Relaxed point defects in Mg6NaLi2Ga3Te12 (Pmn21)

Each is one defect in a periodic cell, named by the atoms that it adds and removes. Nearby atoms may have rearranged, and its site needn't be the most stable one. Unless it was free, the lattice is the bulk crystal's, which may come from another functional.

Na in place of one Ga atom (Ga11Li8Mg24Na5Te48, charge -2), relaxed in r2SCAN+rVV10:
96
Lattice="0 7.6835 -7.326 0 7.6835 7.326 27.5288 0 0" pbc="T T T"
Te 13.765 6.082 -4.72
Te 4.616 6.258 -4.718
Te 22.914 6.258 -4.716
Te 2.621 10.249 -4.678
Te 24.915 10.25 -4.675
Te 0.001 6.218 -4.558
Te 9.155 6.596 -4.595
Te 18.375 6.596 -4.596
Te 11.223 10.272 -4.567
Te 16.307 10.272 -4.567
Te 6.882 10.156 -4.509
Te 20.647 10.157 -4.51
Na 0.004 9.093 -3.968
Mg 2.252 5.02 -3.76
Mg 25.278 5.019 -3.759
Mg 11.35 5.193 -3.674
Mg 16.18 5.193 -3.674
Li 4.585 8.796 -3.666
Li 22.944 8.797 -3.671
Na 13.765 8.913 -3.744
Ga 9.078 9.06 -3.682
Ga 18.451 9.06 -3.682
Mg 6.909 5.191 -3.646
Mg 20.621 5.19 -3.647
Te 4.694 1.085 -0.978
Te 22.836 1.085 -0.974
Te 9.149 1.382 -1.034
Te 18.38 1.382 -1.035
Te 0 1.569 -0.975
Te 2.625 5.165 -0.972
Te 24.904 5.165 -0.971
Te 9.168 9.037 -1.048
Te 18.361 9.037 -1.048
Te 0.001 9.389 -1.027
Te 6.938 5.2 -0.854
Te 11.56 5.223 -0.887
Te 15.969 5.224 -0.887
Te 20.591 5.201 -0.855
Te 4.615 8.845 -0.906
Te 22.913 8.845 -0.907
Te 2.696 12.744 -0.944
Te 24.834 12.744 -0.942
Te 6.977 12.876 -0.864
Te 11.557 12.904 -0.885
Te 15.971 12.904 -0.886
Te 20.552 12.876 -0.864
Te 13.765 1.178 -0.726
Te 13.764 8.875 -0.708
Na 0.001 6.547 -0.152
Na 0 13.975 -0.217
Mg 6.813 2.549 0.011
Mg 20.715 2.55 0.01
Mg 2.468 2.552 -0.028
Mg 11.434 2.566 -0.021
Mg 16.095 2.566 -0.021
Mg 25.062 2.553 -0.026
Ga 13.764 6.34 -0.001
Ga 4.712 6.383 -0.022
Ga 22.818 6.384 -0.023
Li 9.213 6.5 -0.019
Li 18.316 6.5 -0.02
Mg 6.839 10.226 -0.03
Mg 11.422 10.249 -0.005
Mg 16.107 10.249 -0.006
Mg 20.69 10.226 -0.03
Ga 4.736 14.012 -0.014
Ga 13.764 14.015 -0.003
Ga 22.793 14.011 -0.012
Li 9.224 14.203 -0.03
Li 18.305 14.203 -0.031
Mg 2.292 10.165 0.105
Mg 25.238 10.164 0.105
Te 13.765 6.115 2.608
Te 4.688 6.429 2.605
Te 22.842 6.425 2.605
Te 9.129 6.571 2.745
Te 18.399 6.572 2.744
Te 6.916 10.233 2.784
Te 20.617 10.232 2.783
Te 11.187 10.254 2.773
Te 16.343 10.255 2.772
Te 2.26 10.007 2.878
Te 25.268 10.007 2.878
Te 0 6.42 2.988
Mg 2.421 5.079 3.577
Mg 25.109 5.079 3.58
Li 4.636 8.907 3.635
Li 22.894 8.903 3.638
Na 13.764 8.951 3.562
Mg 6.867 5.137 3.669
Mg 20.661 5.138 3.669
Mg 11.356 5.207 3.652
Mg 16.173 5.207 3.652
Ga -0.001 8.942 3.746
Ga 9.045 9.031 3.662
Ga 18.486 9.033 3.661

Na in place of one Ga atom (Ga11Li8Mg24Na5Te48, charge -1, atomic moments summing to 0.6 μB), relaxed in r2SCAN+rVV10:
96
Lattice="0 7.6835 -7.326 0 7.6835 7.326 27.5288 0 0" pbc="T T T"
Te 13.765 6.086 -4.723
Te 4.631 6.29 -4.713
Te 22.898 6.289 -4.712
Te 0 6.128 -4.605
Te 9.146 6.592 -4.594
Te 18.383 6.592 -4.594
Te 2.635 10.251 -4.647
Te 11.214 10.273 -4.565
Te 16.316 10.273 -4.565
Te 24.895 10.253 -4.646
Te 6.897 10.177 -4.514
Te 20.633 10.178 -4.515
Na -0.001 9.06 -4.107
Mg 2.327 5.046 -3.713
Mg 25.202 5.046 -3.713
Mg 11.357 5.199 -3.668
Mg 16.172 5.199 -3.668
Li 4.652 8.817 -3.653
Li 22.878 8.818 -3.654
Na 13.765 8.918 -3.747
Ga 9.087 9.052 -3.677
Ga 18.442 9.052 -3.677
Mg 6.924 5.174 -3.649
Mg 20.604 5.174 -3.65
Te 0.002 9.403 -1.151
Te 4.686 1.081 -0.978
Te 22.846 1.08 -0.976
Te 9.153 1.376 -1.038
Te 18.376 1.375 -1.038
Te 0.001 1.594 -0.966
Te 9.16 9.034 -1.046
Te 18.369 9.034 -1.046
Te 2.589 5.163 -0.932
Te 6.918 5.186 -0.852
Te 11.558 5.225 -0.884
Te 15.971 5.226 -0.884
Te 20.612 5.185 -0.852
Te 24.941 5.163 -0.932
Te 4.615 8.825 -0.898
Te 22.915 8.826 -0.899
Te 2.679 12.75 -0.913
Te 24.851 12.749 -0.914
Te 6.969 12.869 -0.859
Te 11.556 12.905 -0.885
Te 15.974 12.905 -0.886
Te 20.561 12.869 -0.859
Te 13.765 1.179 -0.732
Te 13.765 8.874 -0.71
Na 0 14.006 -0.288
Na 0 6.579 -0.122
Mg 2.482 2.531 -0.024
Mg 6.838 2.531 0.01
Mg 20.692 2.53 0.009
Mg 25.049 2.532 -0.023
Mg 11.444 2.569 -0.019
Mg 16.086 2.57 -0.019
Ga 13.765 6.344 0.003
Ga 4.715 6.362 -0.016
Ga 22.815 6.362 -0.016
Li 9.216 6.495 -0.024
Li 18.314 6.495 -0.025
Mg 6.854 10.216 -0.014
Mg 20.676 10.215 -0.015
Mg 11.428 10.251 -0.01
Mg 16.102 10.251 -0.01
Ga 4.755 14.009 -0.012
Ga 13.765 14.019 -0.003
Ga 22.775 14.008 -0.011
Li 9.237 14.202 -0.028
Li 18.292 14.201 -0.028
Mg 2.306 10.147 0.061
Mg 25.225 10.146 0.06
Te 13.764 6.114 2.61
Te 4.652 6.391 2.611
Te 22.877 6.391 2.611
Te 9.126 6.577 2.739
Te 18.403 6.577 2.739
Te 2.243 10.04 2.846
Te 25.285 10.039 2.845
Te 6.894 10.213 2.793
Te 20.635 10.213 2.793
Te 11.177 10.265 2.767
Te 16.352 10.266 2.768
Te 0.001 6.461 2.987
Mg 2.388 5.098 3.625
Mg 25.142 5.099 3.624
Li 4.621 8.896 3.63
Li 22.908 8.896 3.631
Na 13.764 8.955 3.554
Mg 6.891 5.154 3.67
Mg 11.36 5.208 3.656
Mg 16.169 5.208 3.656
Mg 20.638 5.154 3.67
Ga 9.055 9.033 3.661
Ga 18.474 9.033 3.66
Ga 0 8.988 3.75

Li in place of one Te atom (Ga12Li9Mg24Na4Te47, charge +1), relaxed in r2SCAN+rVV10:
96
Lattice="0 7.6835 -7.326 0 7.6835 7.326 27.5288 0 0" pbc="T T T"
Te 4.666 6.345 -4.797
Te 22.919 6.348 -4.769
Te 13.699 6.059 -4.661
Te 2.197 10.175 -4.672
Te 18.376 6.634 -4.615
Te 20.658 10.223 -4.567
Te 25.324 10.167 -4.624
Te 6.785 10.36 -4.589
Te 0.012 6.522 -4.496
Te 16.329 10.314 -4.507
Te 10.872 10.376 -4.417
Te 9.069 6.851 -4.329
Na 13.611 9.04 -4.066
Li 4.506 8.926 -3.857
Mg 25.209 5.133 -3.76
Mg 2.339 5.159 -3.804
Li 22.983 8.897 -3.757
Ga -0.002 9.043 -3.752
Mg 6.964 5.163 -3.745
Mg 16.174 5.244 -3.672
Mg 20.619 5.205 -3.706
Ga 18.486 9.081 -3.676
Mg 11.24 5.339 -3.552
Ga 8.715 9.232 -2.898
Te 18.35 1.412 -1.086
Te 0.001 1.572 -1.148
Te 4.756 8.772 -1.09
Te 18.382 9.08 -1.053
Te 0.047 9.258 -1.142
Te 22.882 1.132 -0.99
Te 9.099 1.458 -1.048
Te 2.701 5.089 -1.022
Te 24.93 5.126 -0.98
Te 22.89 8.818 -0.988
Te 2.689 12.716 -1.029
Te 24.934 12.809 -0.977
Te 7.005 5.153 -0.873
Te 20.6 5.216 -0.906
Te 15.901 5.29 -0.883
Te 13.707 8.901 -0.901
Te 7.063 12.922 -0.921
Te 20.602 12.903 -0.901
Te 15.908 12.961 -0.877
Te 11.468 13.064 -0.852
Te 11.473 5.276 -0.746
Te 13.764 1.276 -0.503
Mg 7.083 10.17 -0.444
Na 0.051 6.377 -0.227
Li 9.198 6.777 -0.199
Na 0.062 14.057 -0.233
Mg 2.394 2.472 -0.119
Mg 6.664 2.453 -0.067
Mg 25.128 2.503 -0.086
Ga 4.777 6.344 -0.088
Ga 22.811 6.36 -0.073
Mg 2.473 10.115 -0.11
Mg 25.155 10.181 -0.1
Mg 16.078 10.269 -0.085
Ga 4.766 13.947 -0.089
Ga 22.815 14.043 -0.069
Li 18.304 14.229 -0.057
Mg 20.674 2.559 -0.049
Li 18.305 6.533 -0.05
Mg 20.694 10.255 -0.03
Mg 11.413 2.57 0.116
Mg 16.161 2.67 0.051
Ga 13.728 6.424 0.055
Ga 13.738 14.077 0.069
Li 9.187 14.352 0.214
Mg 11.966 10.628 0.305
Li 8.88 4.025 1.397
Te 4.582 6.482 2.519
Te 6.964 10.249 2.483
Te 22.92 6.351 2.554
Te 13.769 6.301 2.661
Te 18.392 6.621 2.716
Te 9.152 6.679 2.667
Te 2.213 10.189 2.664
Te 25.339 10.164 2.687
Te 16.346 10.318 2.703
Te 0.017 6.516 2.836
Te 20.671 10.229 2.772
Te 11.224 10.354 2.92
Mg 2.343 5.142 3.52
Li 4.604 9.038 3.458
Mg 25.208 5.142 3.57
Mg 20.632 5.195 3.626
Mg 6.818 5.329 3.631
Li 22.997 8.898 3.568
Ga 0.01 9.041 3.568
Ga 9.018 9.139 3.626
Ga 18.475 9.086 3.607
Mg 11.406 5.287 3.662
Mg 16.167 5.268 3.656
Na 13.845 9.085 3.809
Te 4.589 8.705 6.229

Li in place of one Te atom (Ga12Li9Mg24Na4Te47, charge +3), relaxed in r2SCAN+rVV10:
96
Lattice="0 7.6835 -7.326 0 7.6835 7.326 27.5288 0 0" pbc="T T T"
Te 13.765 6.315 -4.801
Te 4.614 6.261 -4.737
Te 22.914 6.264 -4.732
Te 9.03 6.68 -4.743
Te 18.499 6.679 -4.744
Te 11.019 10.36 -4.713
Te 16.51 10.36 -4.712
Te -0.001 6.68 -4.598
Te 6.685 10.337 -4.545
Te 20.846 10.335 -4.544
Te 2.148 10.346 -4.449
Te 25.384 10.352 -4.448
Li 4.427 8.775 -3.852
Li 23.105 8.778 -3.852
Na 13.765 9.213 -3.919
Mg 11.358 5.378 -3.803
Mg 16.171 5.377 -3.804
Mg 6.969 5.166 -3.692
Mg 20.559 5.163 -3.691
Ga 8.962 9.113 -3.745
Ga 18.568 9.112 -3.747
Mg 2.273 5.355 -3.623
Mg 25.254 5.353 -3.622
Ga 0 9.112 -3.538
Mg 4.191 11.855 -3.043
Mg 23.34 11.856 -3.043
Te 6.487 12.734 -1.183
Te 21.046 12.734 -1.18
Te 9.105 1.342 -1.133
Te 18.424 1.341 -1.132
Te 9.136 9.098 -1.137
Te 18.396 9.099 -1.139
Te 0 1.38 -0.974
Te 11.548 5.263 -1.026
Te 15.983 5.263 -1.026
Te 4.642 8.712 -1.015
Te 22.889 8.712 -1.015
Te 2.399 12.749 -0.995
Te 25.128 12.749 -0.994
Te 11.565 12.953 -0.96
Te 15.964 12.952 -0.96
Te 4.554 1.101 -0.925
Te 22.977 1.101 -0.925
Te 13.764 1.259 -0.874
Te 2.427 5.096 -0.871
Te 25.103 5.095 -0.869
Te 6.864 5.153 -0.891
Te 20.667 5.151 -0.891
Te 13.765 8.897 -0.851
Te 0.001 8.999 -0.891
Mg 11.416 2.606 -0.165
Mg 16.113 2.606 -0.164
Li 9.243 6.534 -0.177
Li 18.288 6.535 -0.177
Li 9.118 14.105 -0.235
Li 18.41 14.103 -0.235
Ga 4.651 6.231 -0.054
Ga 22.879 6.231 -0.053
Ga 13.765 6.366 -0.127
Mg 2.456 10.067 -0.106
Mg 25.074 10.068 -0.105
Mg 11.466 10.294 -0.11
Mg 16.065 10.293 -0.111
Ga 13.764 14.127 -0.08
Mg 6.838 2.495 -0.037
Mg 20.692 2.493 -0.037
Mg 6.858 10.166 -0.04
Mg 20.673 10.165 -0.039
Ga 4.513 14.03 -0.006
Ga 23.018 14.03 -0.001
Mg 2.409 2.482 0.109
Mg 25.12 2.481 0.11
Na 0 6.216 0.58
Na -0.001 11.877 0.965
Te 13.765 6.128 2.484
Te 4.491 6.389 2.561
Te 23.037 6.387 2.562
Te 9.274 6.731 2.579
Te 18.255 6.731 2.579
Te 6.82 10.227 2.734
Te 20.709 10.224 2.735
Te 11.144 10.428 2.666
Te 16.385 10.427 2.666
Te 2.216 10.293 2.772
Te 25.311 10.292 2.773
Mg 7.019 5.428 3.288
Mg 20.51 5.425 3.289
Na 13.764 9.027 3.384
Mg 11.403 5.243 3.6
Mg 16.126 5.242 3.599
Ga 18.452 9.15 3.57
Ga 9.077 9.151 3.57
Li 4.615 8.893 3.668
Li 22.916 8.891 3.667
Ga -0.001 9.762 3.907
Li -0.001 6.369 5.853

Li in place of one Te atom (Ga12Li9Mg24Na4Te47, charge -1), relaxed in r2SCAN+rVV10:
96
Lattice="0 7.6835 -7.326 0 7.6835 7.326 27.5288 0 0" pbc="T T T"
Te 4.71 6.403 -4.824
Te 22.931 6.335 -4.708
Te 2.244 10.167 -4.652
Te 13.736 6.291 -4.606
Te 25.339 10.169 -4.58
Te 0.044 6.529 -4.462
Te 18.37 6.578 -4.55
Te 20.627 10.195 -4.5
Te 16.289 10.261 -4.512
Te 10.787 10.44 -4.512
Te 9.199 6.749 -4.418
Mg 2.432 5.194 -3.792
Mg 7.029 5.181 -3.833
Li 4.639 8.975 -3.783
Mg 25.253 5.137 -3.726
Mg 20.615 5.177 -3.656
Li 22.981 8.902 -3.702
Ga 0.049 9.061 -3.727
Na 13.475 9.215 -3.737
Mg 11.356 5.211 -3.641
Mg 16.083 5.235 -3.626
Ga 18.418 9.039 -3.636
Ga 8.512 9.316 -3.185
Li 9.242 7.122 -1.446
Te 0.063 1.649 -1.118
Te 0.112 9.276 -1.112
Te 9.111 1.42 -0.998
Te 18.325 1.413 -1.019
Te 2.761 5.149 -1.01
Te 7.065 5.289 -0.976
Te 4.999 8.902 -1.01
Te 18.309 9.086 -1.005
Te 2.694 12.751 -1.016
Te 22.896 1.141 -0.92
Te 24.956 5.148 -0.935
Te 22.905 8.839 -0.918
Te 7.085 12.794 -0.918
Te 24.968 12.826 -0.926
Te 20.615 5.218 -0.846
Te 11.414 5.285 -0.804
Te 15.873 5.273 -0.839
Te 15.909 12.918 -0.82
Te 20.615 12.901 -0.847
Te 13.695 1.205 -0.656
Te 11.481 12.781 -0.748
Te 13.514 8.922 -0.649
Mg 6.695 2.576 -0.273
Mg 7.728 10.016 -0.257
Na 0.114 6.388 -0.176
Mg 2.631 10.124 -0.156
Na 0.115 14.115 -0.21
Mg 2.528 2.512 -0.111
Ga 4.868 6.454 -0.117
Mg 25.215 10.183 -0.059
Ga 4.861 13.929 -0.126
Mg 25.171 2.515 -0.048
Mg 16.008 2.615 0.027
Mg 20.647 2.55 0.016
Ga 22.826 6.366 -0.02
Li 18.247 6.518 -0.011
Mg 15.921 10.235 -0.033
Mg 20.639 10.234 0.011
Ga 22.83 14.035 -0.015
Li 18.257 14.203 -0.007
Mg 11.417 2.593 0.085
Ga 13.644 6.409 0.055
Mg 10.855 10.05 0.058
Ga 13.649 14.003 0.088
Li 9.247 14.232 0.12
Li 8.953 4.331 1.169
Te 6.601 2.87 2.454
Te 4.606 6.544 2.5
Te 22.924 6.331 2.614
Te 2.208 10.238 2.63
Te 6.96 10.256 2.595
Te 13.717 6.062 2.663
Te 9.156 6.723 2.71
Te 25.342 10.154 2.736
Te 18.365 6.597 2.773
Te 20.653 10.197 2.82
Te 11.267 10.288 2.846
Te 16.318 10.3 2.759
Te 0.053 6.524 2.896
Li 4.615 9.083 3.427
Mg 2.443 5.148 3.529
Mg 25.247 5.15 3.611
Mg 6.878 5.381 3.633
Na 13.78 8.894 3.626
Li 22.99 8.89 3.626
Ga 0.06 9.068 3.596
Mg 16.125 5.205 3.722
Mg 20.606 5.179 3.668
Ga 18.429 9.07 3.672
Ga 9.075 9.173 3.693
Mg 11.277 5.287 3.801
Te 4.618 8.692 6.166

Li in place of one Te atom (Ga12Li9Mg24Na4Te47, charge +2, atomic moments summing to 0.5 μB), relaxed in r2SCAN+rVV10:
96
Lattice="0 7.6835 -7.326 0 7.6835 7.326 27.5288 0 0" pbc="T T T"
Te 13.766 6.29 -4.808
Te 4.588 6.295 -4.724
Te 22.943 6.294 -4.724
Te 9.027 6.664 -4.738
Te 18.503 6.664 -4.739
Te 11.031 10.342 -4.711
Te 16.499 10.343 -4.711
Te 0 6.634 -4.579
Te 6.7 10.329 -4.562
Te 20.83 10.33 -4.562
Te 2.143 10.342 -4.432
Te 25.386 10.341 -4.433
Li 4.409 8.798 -3.858
Li 23.12 8.798 -3.858
Na 13.765 9.186 -3.93
Mg 11.347 5.364 -3.81
Mg 16.183 5.364 -3.809
Ga 8.946 9.106 -3.757
Ga 18.584 9.107 -3.758
Mg 2.264 5.181 -3.677
Mg 6.921 5.164 -3.712
Mg 20.609 5.165 -3.713
Mg 25.266 5.179 -3.678
Ga 0 9.061 -3.54
Mg 4.115 11.884 -3.036
Mg 23.413 11.884 -3.037
Te 6.483 12.741 -1.168
Te 21.046 12.741 -1.169
Te 9.102 1.341 -1.138
Te 18.427 1.341 -1.138
Te 9.128 9.103 -1.145
Te 18.402 9.104 -1.145
Te 11.542 5.271 -1.027
Te 15.987 5.27 -1.027
Te 4.636 8.699 -1.035
Te 22.894 8.699 -1.035
Te 2.394 12.759 -0.97
Te 25.135 12.759 -0.971
Te 11.556 12.958 -0.969
Te 15.973 12.959 -0.969
Te 4.534 1.116 -0.925
Te 22.995 1.117 -0.925
Te 0.001 1.33 -0.897
Te 13.763 1.265 -0.868
Te 2.412 5.082 -0.887
Te 25.118 5.081 -0.888
Te 6.857 5.151 -0.909
Te 20.674 5.152 -0.91
Te 13.765 8.902 -0.853
Te 0.001 9.041 -0.908
Mg 11.402 2.608 -0.165
Mg 16.126 2.607 -0.165
Li 9.208 6.534 -0.185
Li 18.321 6.534 -0.186
Li 9.081 14.103 -0.232
Li 18.448 14.103 -0.232
Mg 6.811 2.495 -0.058
Mg 20.718 2.496 -0.058
Ga 4.621 6.215 -0.072
Ga 22.909 6.215 -0.072
Ga 13.765 6.368 -0.131
Mg 2.469 10.067 -0.058
Mg 25.061 10.068 -0.058
Mg 6.824 10.158 -0.054
Mg 20.706 10.158 -0.054
Mg 11.452 10.296 -0.12
Mg 16.078 10.297 -0.119
Ga 13.764 14.123 -0.09
Ga 4.493 14.049 0.007
Ga 23.036 14.049 0.007
Mg 2.344 2.466 0.129
Mg 25.186 2.465 0.129
Na 0 6.305 0.569
Na 0.001 11.813 0.999
Te 13.765 6.126 2.482
Te 4.511 6.382 2.553
Te 23.018 6.383 2.553
Te 9.257 6.723 2.576
Te 18.272 6.724 2.576
Te 2.217 10.182 2.74
Te 6.815 10.213 2.727
Te 20.715 10.214 2.728
Te 25.315 10.179 2.74
Te 11.145 10.414 2.659
Te 16.383 10.414 2.66
Mg 7.003 5.41 3.314
Mg 20.527 5.411 3.314
Na 13.764 9.03 3.382
Mg 11.39 5.237 3.582
Mg 16.14 5.237 3.582
Ga 9.06 9.148 3.562
Ga 18.469 9.149 3.562
Li 4.551 8.909 3.651
Li 22.979 8.91 3.651
Ga 0.001 10.466 4.226
Li 0 6.407 5.833

Li in place of one Ga atom (Ga11Li9Mg24Na4Te48, charge -2), relaxed in r2SCAN+rVV10:
96
Lattice="0 7.6835 -7.326 0 7.6835 7.326 27.5288 0 0" pbc="T T T"
Te 13.766 6.093 -4.72
Te 4.597 6.289 -4.714
Te 22.932 6.291 -4.717
Te 9.127 6.586 -4.591
Te 18.402 6.586 -4.592
Te 2.357 10.156 -4.601
Te 25.178 10.155 -4.603
Te 11.186 10.268 -4.566
Te 16.345 10.268 -4.567
Te 6.858 10.175 -4.52
Te 20.673 10.176 -4.521
Te 0.002 6.411 -4.392
Mg 2.232 5.06 -3.751
Mg 25.299 5.061 -3.752
Na 13.765 8.945 -3.762
Li -0.001 9.059 -3.792
Mg 11.343 5.2 -3.681
Mg 16.188 5.199 -3.681
Li 4.503 8.86 -3.708
Li 23.029 8.861 -3.711
Ga 9.039 9.05 -3.678
Ga 18.491 9.05 -3.679
Mg 6.872 5.176 -3.647
Mg 20.659 5.178 -3.648
Te 0 9.411 -1.116
Te 4.658 1.101 -0.955
Te 22.872 1.105 -0.956
Te 9.144 1.371 -1.039
Te 18.385 1.371 -1.041
Te 0.001 1.552 -1.024
Te 2.628 5.115 -0.953
Te 24.9 5.115 -0.955
Te 9.149 9.046 -1.046
Te 18.381 9.046 -1.047
Te 6.933 5.199 -0.854
Te 11.557 5.223 -0.891
Te 15.971 5.223 -0.892
Te 20.596 5.2 -0.855
Te 4.608 8.82 -0.923
Te 22.921 8.822 -0.924
Te 2.652 12.761 -0.944
Te 24.877 12.761 -0.945
Te 6.944 12.873 -0.863
Te 11.556 12.906 -0.889
Te 15.973 12.905 -0.89
Te 20.583 12.875 -0.864
Te 13.765 1.183 -0.724
Te 13.765 8.876 -0.715
Na 0 6.571 -0.262
Na 0 14.018 -0.054
Mg 2.418 2.522 0.039
Mg 6.809 2.545 -0.002
Mg 20.719 2.547 -0.004
Mg 25.113 2.524 0.037
Mg 11.424 2.564 -0.02
Mg 16.105 2.564 -0.022
Ga 13.764 6.339 -0.006
Ga 4.695 6.363 -0.019
Ga 22.834 6.365 -0.021
Li 9.206 6.502 -0.025
Li 18.323 6.502 -0.028
Mg 6.81 10.221 -0.024
Mg 11.417 10.248 -0.015
Mg 16.113 10.247 -0.015
Mg 20.719 10.223 -0.025
Ga 4.702 14.019 -0.014
Ga 13.765 14.017 -0.006
Ga 22.826 14.021 -0.017
Li 9.204 14.188 -0.031
Li 18.322 14.189 -0.031
Mg 2.286 10.158 0.054
Mg 25.243 10.158 0.055
Te 13.765 6.106 2.605
Te 4.636 6.374 2.609
Te 22.893 6.374 2.607
Te 9.123 6.573 2.742
Te 18.407 6.574 2.739
Te 2.244 10.057 2.831
Te 25.286 10.059 2.831
Te 6.876 10.208 2.792
Te 20.654 10.21 2.791
Te 11.172 10.259 2.765
Te 16.357 10.258 2.765
Te 0 6.457 2.888
Mg 2.344 5.035 3.568
Mg 25.185 5.034 3.567
Mg 11.349 5.205 3.648
Mg 16.182 5.206 3.647
Li 4.567 8.874 3.641
Li 22.962 8.875 3.639
Na 13.764 8.955 3.555
Mg 6.856 5.151 3.672
Mg 20.673 5.152 3.67
Ga 0 8.956 3.703
Ga 9.028 9.034 3.657
Ga 18.502 9.034 3.655

Mg in place of one Te atom (Ga12Li8Mg25Na4Te47, charge +2), relaxed in r2SCAN+rVV10:
96
Lattice="0 7.6835 -7.326 0 7.6835 7.326 27.5288 0 0" pbc="T T T"
Te 22.918 6.363 -4.765
Te 13.742 6.111 -4.693
Te 4.637 6.377 -4.736
Te 18.413 6.643 -4.637
Te 2.192 10.173 -4.589
Te 20.695 10.239 -4.575
Te 25.326 10.177 -4.613
Te 27.523 6.522 -4.481
Te 6.918 10.307 -4.537
Te 16.393 10.333 -4.53
Te 10.964 10.363 -4.512
Te 9.127 6.599 -4.396
Na 13.712 9.084 -4.075
Mg 2.296 5.162 -3.773
Li 4.54 8.979 -3.841
Mg 6.859 5.126 -3.7
Mg 25.184 5.137 -3.74
Mg 20.639 5.209 -3.695
Mg 16.22 5.256 -3.717
Li 22.992 8.901 -3.75
Ga 27.496 9.033 -3.718
Ga 18.54 9.082 -3.692
Mg 11.394 5.159 -3.635
Ga 8.941 9.2 -3.064
Mg 9.149 6.921 -1.5
Te 18.358 1.42 -1.105
Te 27.514 1.61 -1.12
Te 18.402 9.066 -1.074
Te 27.523 9.219 -1.109
Te 4.579 1.084 -0.982
Te 22.875 1.122 -0.993
Te 9.135 1.428 -1.009
Te 2.693 5.092 -0.987
Te 24.892 5.117 -0.968
Te 4.676 8.792 -1.044
Te 22.877 8.815 -0.993
Te 2.666 12.757 -0.97
Te 24.915 12.802 -0.962
Te 20.585 5.214 -0.902
Te 15.87 5.287 -0.933
Te 13.75 8.933 -0.925
Te 20.593 12.901 -0.905
Te 11.502 13.027 -0.851
Te 15.925 12.989 -0.918
Te 6.978 5.228 -0.831
Te 11.429 5.365 -0.802
Te 7.026 12.931 -0.843
Te 13.796 1.297 -0.562
Na 27.525 6.341 -0.186
Na 0.002 14.092 -0.212
Mg 25.091 2.506 -0.069
Mg 20.681 2.561 -0.053
Ga 22.786 6.368 -0.063
Li 18.292 6.527 -0.073
Mg 2.359 10.148 -0.075
Mg 25.112 10.182 -0.079
Mg 16.142 10.306 -0.114
Ga 22.798 14.042 -0.061
Li 18.326 14.248 -0.072
Mg 6.735 2.438 -0.023
Mg 2.339 2.498 -0.025
Mg 11.456 2.587 0.023
Mg 16.197 2.686 0.04
Ga 4.694 6.389 0.004
Ga 13.768 6.485 0.033
Mg 20.697 10.259 -0.032
Ga 4.722 14.009 -0.028
Ga 13.77 14.1 0.036
Mg 6.558 10.399 0.088
Li 9.243 14.275 0.137
Mg 12.011 10.605 0.328
Li 8.996 4.155 1.288
Te 13.758 6.188 2.613
Te 4.594 6.39 2.603
Te 22.916 6.362 2.56
Te 18.413 6.646 2.684
Te 9.131 6.654 2.665
Te 2.207 10.19 2.7
Te 25.323 10.172 2.704
Te 16.376 10.337 2.668
Te 6.848 10.161 2.819
Te 20.695 10.243 2.766
Te -0.002 6.536 2.866
Te 11.289 10.191 2.933
Mg 2.278 5.141 3.577
Mg 25.184 5.145 3.591
Mg 20.637 5.203 3.627
Mg 16.218 5.277 3.62
Li 4.451 8.917 3.598
Li 22.992 8.894 3.579
Ga 18.507 9.103 3.59
Ga 27.51 9.061 3.598
Mg 6.875 5.283 3.687
Mg 11.375 5.293 3.676
Ga 9.056 9.057 3.674
Na 13.984 8.954 3.763

Mg in place of one Te atom (Ga12Li8Mg25Na4Te47, charge +4), relaxed in r2SCAN+rVV10:
96
Lattice="0 7.6835 -7.326 0 7.6835 7.326 27.5288 0 0" pbc="T T T"
Te 22.922 6.366 -4.791
Te 4.619 6.138 -4.686
Te 18.435 6.675 -4.682
Te 13.671 6.241 -4.57
Ga 8.787 9.029 -4.646
Na 14.05 9.335 -4.628
Te 6.536 10.105 -4.556
Te 25.35 10.169 -4.64
Te 20.825 10.254 -4.594
Te 16.657 10.481 -4.552
Te 27.525 6.491 -4.491
Te 2.218 10.107 -4.52
Te 11.065 10.229 -4.39
Te 9.276 6.537 -4.186
Mg 25.18 5.119 -3.761
Mg 2.198 5.057 -3.675
Mg 20.67 5.241 -3.692
Mg 16.289 5.278 -3.741
Li 23.086 8.875 -3.75
Ga 27.481 8.992 -3.711
Ga 18.713 9.082 -3.701
Mg 11.562 4.689 -3.63
Li 4.269 8.608 -3.59
Mg 6.824 5.178 -3.411
Mg 11.772 7.734 -2.946
Te 18.365 1.435 -1.185
Te 27.464 1.513 -1.073
Te 18.408 9.066 -1.1
Te 27.431 9.182 -1.108
Te 22.854 1.11 -1.039
Te 24.864 5.101 -0.996
Te 15.988 5.313 -0.96
Te 13.646 8.814 -1.009
Te 22.844 8.795 -1.017
Te 24.858 12.77 -0.97
Te 4.514 1.034 -0.907
Te 2.614 5.029 -0.899
Te 20.567 5.208 -0.912
Te 11.491 5.369 -0.89
Te 4.581 8.724 -0.851
Te 2.668 12.647 -0.887
Te 20.556 12.913 -0.937
Te 9.087 1.359 -0.795
Te 15.877 13.084 -0.849
Te 6.918 5.269 -0.674
Te 6.985 12.819 -0.716
Te 11.495 12.951 -0.693
Te 13.793 1.383 -0.492
Mg 16.219 10.386 -0.201
Na 27.507 13.987 -0.221
Mg 25.059 2.492 -0.085
Mg 6.608 2.586 -0.093
Mg 20.709 2.562 -0.078
Na 27.465 6.33 -0.129
Ga 22.782 6.359 -0.075
Li 18.377 6.56 -0.059
Mg 25.052 10.166 -0.053
Mg 20.718 10.289 -0.07
Ga 22.777 14.048 -0.081
Li 18.375 14.303 -0.104
Mg 2.25 2.434 0.044
Mg 11.395 2.648 0.011
Mg 16.342 2.748 0.036
Ga 13.839 6.319 0.018
Mg 2.218 10.045 0.02
Ga 4.678 13.983 0.017
Ga 4.601 6.295 0.135
Ga 13.713 14.183 0.068
Li 9.158 6.331 0.291
Li 9.173 14.152 0.254
Mg 12.028 10.492 0.428
Mg 6.028 10.563 0.503
Te 22.908 6.385 2.539
Te 13.748 5.932 2.592
Te 16.258 10.368 2.586
Te 4.55 6.279 2.739
Te 18.41 6.72 2.662
Te 25.332 10.149 2.718
Te 20.674 10.3 2.719
Te 2.191 10.103 2.786
Te 27.501 6.477 2.907
Te 9.031 6.428 2.974
Te 11.347 9.783 2.993
Te 6.864 10.186 3.12
Li 22.982 8.91 3.547
Ga 18.498 9.183 3.514
Mg 25.142 5.114 3.594
Mg 20.656 5.226 3.607
Mg 2.199 5.062 3.68
Mg 16.305 5.352 3.688
Li 4.407 8.815 3.703
Ga 27.475 8.987 3.655
Mg 6.729 5.052 3.838
Mg 11.372 5.28 3.839
Ga 8.97 8.878 3.849
Na 14.199 8.659 3.86
